Relaxed structures: Fm-3m Al(111) on I4/mmm WSi2(101)

12 cells of Al(111) on 6 of WSi2(101), with [01-1] along [10-1]; the film is strained by −0.1% and −1.4% in the plane and +0.8% along its normal. The learned potential PET-MAD placed the film on the substrate, for up to three pairs of terminations. DFT then relaxed up to 6 Å on each side of the interface, with the rest of the substrate held and the rest of the film rigid, and the same atoms of each slab alone.

The interface (Al72Si48W24), relaxed in r2SCAN+rVV10:
144
Lattice="0 8.4275 0 -9.6108 0 0 0 0 38.4" pbc="T T F"
Si -8.005 3.053 7.11
Si -4.802 3.053 7.11
Si -1.598 3.053 7.11
Si -9.607 7.267 7.11
Si -6.404 7.267 7.11
Si -3.2 7.267 7.11
W -8.007 0.613 8.055
W -4.803 0.613 8.055
W -1.599 0.613 8.055
W -9.608 4.827 8.055
W -6.405 4.827 8.055
W -3.201 4.827 8.055
Si -9.608 2.4 8.951
Si -6.405 2.4 8.951
Si -3.201 2.4 8.951
Si -8.006 6.614 8.951
Si -4.803 6.614 8.951
Si -1.599 6.614 8.951
Si -8.007 4.21 9.943
Si -4.804 4.21 9.943
Si -1.6 4.21 9.943
Si -9.609 8.424 9.943
Si -6.405 8.424 9.943
Si -3.202 8.424 9.943
W -8.009 1.793 10.973
W -4.805 1.793 10.973
W -1.602 1.793 10.973
W -6.407 6.007 10.973
W -3.203 6.007 10.973
W 0 6.007 10.973
Si -6.406 3.591 11.933
Si -3.203 3.591 11.933
Si 0.001 3.591 11.933
Si -8.008 7.804 11.933
Si -4.805 7.804 11.933
Si -1.601 7.804 11.933
Si -9.61 1.192 12.922
Si -6.407 1.19 12.922
Si -3.205 1.193 12.92
Si -8.008 5.404 12.922
Si -4.805 5.406 12.923
Si -1.6 5.406 12.919
W -8.01 2.99 13.901
W -4.805 2.993 13.902
W -1.601 2.993 13.904
W -6.404 7.204 13.902
W -3.204 7.208 13.904
W 0.001 7.205 13.9
Si -8.009 0.572 14.916
Si -4.798 0.574 14.914
Si -1.61 0.578 14.904
Si -6.404 4.786 14.918
Si -3.196 4.791 14.904
Si -0.004 4.787 14.912
Si -9.599 2.387 15.884
Si -6.407 2.374 15.865
Si -3.21 2.395 15.881
Si -8.005 6.586 15.861
Si -4.812 6.605 15.892
Si -1.6 6.607 15.872
W -7.99 4.171 16.84
W -4.796 4.176 16.842
W -1.597 4.177 16.827
W -6.421 8.388 16.837
W -3.206 8.398 16.838
W -0.01 8.379 16.832
Si -8.009 1.711 17.721
Si -4.813 1.727 17.732
Si -1.599 1.75 17.682
Si -6.417 5.931 17.72
Si -0.001 5.935 17.718
Si -3.18 5.963 17.688
Al -6.218 3.554 19.09
Al -8.189 7.758 19.064
Al -1.04 0.259 19.615
Al -3.734 4.44 19.586
Al -6.031 0.746 19.723
Al -1.226 3.222 19.692
Al -8.383 4.95 19.686
Al -3.578 7.464 19.666
Al -3.44 1.701 19.85
Al -1.383 5.896 19.841
Al -8.425 2.102 20.078
Al -6.021 6.379 20.071
Al -9.242 0.454 22.095
Al -4.392 0.504 22.13
Al -1.976 1.868 22.149
Al -4.435 3.314 22.074
Al -6.824 4.724 22.129
Al -9.22 6.124 22.104
Al -2.004 7.494 22.114
Al -6.795 1.939 22.188
Al -9.236 3.337 22.233
Al -2.019 4.669 22.157
Al -4.374 6.106 22.162
Al -6.85 7.59 22.223
Al -7.595 0.503 24.481
Al -2.79 0.503 24.481
Al -5.192 1.908 24.481
Al -0.387 1.908 24.481
Al -7.595 3.312 24.481
Al -2.79 3.312 24.481
Al -5.192 4.717 24.481
Al -0.387 4.717 24.481
Al -7.595 6.122 24.481
Al -2.79 6.122 24.481
Al -5.192 7.526 24.481
Al -0.387 7.526 24.481
Al -5.993 0.503 26.795
Al -1.188 0.503 26.795
Al -8.396 1.908 26.795
Al -3.591 1.908 26.795
Al -5.993 3.312 26.795
Al -1.188 3.312 26.795
Al -8.396 4.717 26.795
Al -3.591 4.717 26.795
Al -5.993 6.122 26.795
Al -1.188 6.122 26.795
Al -8.396 7.526 26.795
Al -3.591 7.526 26.795
Al -9.183 0.499 29.104
Al -4.378 0.499 29.104
Al -6.78 1.903 29.104
Al -1.975 1.903 29.104
Al -9.183 3.308 29.104
Al -4.378 3.308 29.104
Al -6.78 4.713 29.104
Al -1.975 4.713 29.104
Al -9.183 6.117 29.104
Al -4.378 6.117 29.104
Al -6.78 7.522 29.104
Al -1.975 7.522 29.104
Al -7.574 0.493 31.433
Al -2.769 0.493 31.433
Al -5.171 1.897 31.433
Al -0.366 1.897 31.433
Al -7.574 3.302 31.433
Al -2.769 3.302 31.433
Al -5.171 4.706 31.433
Al -0.366 4.706 31.433
Al -7.574 6.111 31.433
Al -2.769 6.111 31.433
Al -5.171 7.516 31.433
Al -0.366 7.516 31.433

The strained slab of Fm-3m Al(111) alone (Al72), relaxed in r2SCAN+rVV10:
72
Lattice="0 8.4275 0 -9.6108 0 0 0 0 25.6" pbc="T T F"
Al -6.02 0.513 6.957
Al -1.214 0.513 6.957
Al -8.423 1.918 6.957
Al -3.617 1.918 6.957
Al -6.02 3.322 6.957
Al -1.214 3.322 6.957
Al -8.423 4.727 6.957
Al -3.617 4.727 6.957
Al -6.02 6.131 6.957
Al -1.214 6.131 6.957
Al -8.423 7.536 6.957
Al -3.617 7.536 6.957
Al -9.226 0.514 9.332
Al -4.42 0.514 9.332
Al -6.823 1.919 9.332
Al -2.018 1.919 9.332
Al -9.226 3.323 9.332
Al -4.42 3.323 9.332
Al -6.823 4.728 9.332
Al -2.018 4.728 9.332
Al -9.226 6.132 9.332
Al -4.42 6.132 9.332
Al -6.823 7.537 9.332
Al -2.018 7.537 9.332
Al -7.603 0.514 11.643
Al -2.797 0.514 11.643
Al -5.2 1.918 11.643
Al -0.395 1.918 11.643
Al -7.603 3.323 11.643
Al -2.797 3.323 11.643
Al -5.2 4.728 11.643
Al -0.395 4.728 11.643
Al -7.603 6.132 11.643
Al -2.797 6.132 11.643
Al -5.2 7.537 11.643
Al -0.395 7.537 11.643
Al -6.001 0.514 13.957
Al -1.195 0.514 13.957
Al -8.403 1.918 13.957
Al -3.598 1.918 13.957
Al -6.001 3.323 13.957
Al -1.195 3.323 13.957
Al -8.403 4.728 13.957
Al -3.598 4.728 13.957
Al -6.001 6.132 13.957
Al -1.195 6.132 13.957
Al -8.403 7.537 13.957
Al -3.598 7.537 13.957
Al -9.191 0.509 16.265
Al -4.385 0.509 16.265
Al -6.788 1.914 16.265
Al -1.983 1.914 16.265
Al -9.191 3.318 16.265
Al -4.385 3.318 16.265
Al -6.788 4.723 16.265
Al -1.983 4.723 16.265
Al -9.191 6.128 16.265
Al -4.385 6.128 16.265
Al -6.788 7.532 16.265
Al -1.983 7.532 16.265
Al -7.582 0.503 18.594
Al -2.776 0.503 18.594
Al -5.179 1.908 18.594
Al -0.374 1.908 18.594
Al -7.582 3.312 18.594
Al -2.776 3.312 18.594
Al -5.179 4.717 18.594
Al -0.374 4.717 18.594
Al -7.582 6.122 18.594
Al -2.776 6.122 18.594
Al -5.179 7.526 18.594
Al -0.374 7.526 18.594
